Relaxed structures from a DFT study of WAl4 (Cm)

They can include metastable forms and reference structures, such as a clean host or a free molecule. Learned potentials proposed many of the starting structures, and made any amorphous part.

A crystal (12 Al and 3 W atoms), relaxed in rev-vdW-DF2:
15
Lattice="0.8978 0 -5.1586 -5.2702 0 0.0201 -2.6351 8.9002 0.01" pbc="T T T"
Al -4.313 4.446 -4.762
Al -1.678 4.454 -4.772
Al -1.857 0 -4.369
Al -0.275 2.103 -4.049
Al -2.91 6.797 -4.039
W -2.932 2.437 -3.437
W -5.567 6.463 -3.427
Al -4.062 0 -2.507
Al -1.306 4.201 -2.141
Al -3.941 4.699 -2.131
Al -1.507 1.372 -1.615
Al -4.142 7.528 -1.605
Al -4.129 2.184 -0.973
Al -6.764 6.716 -0.963
W -0.047 0 -0.042
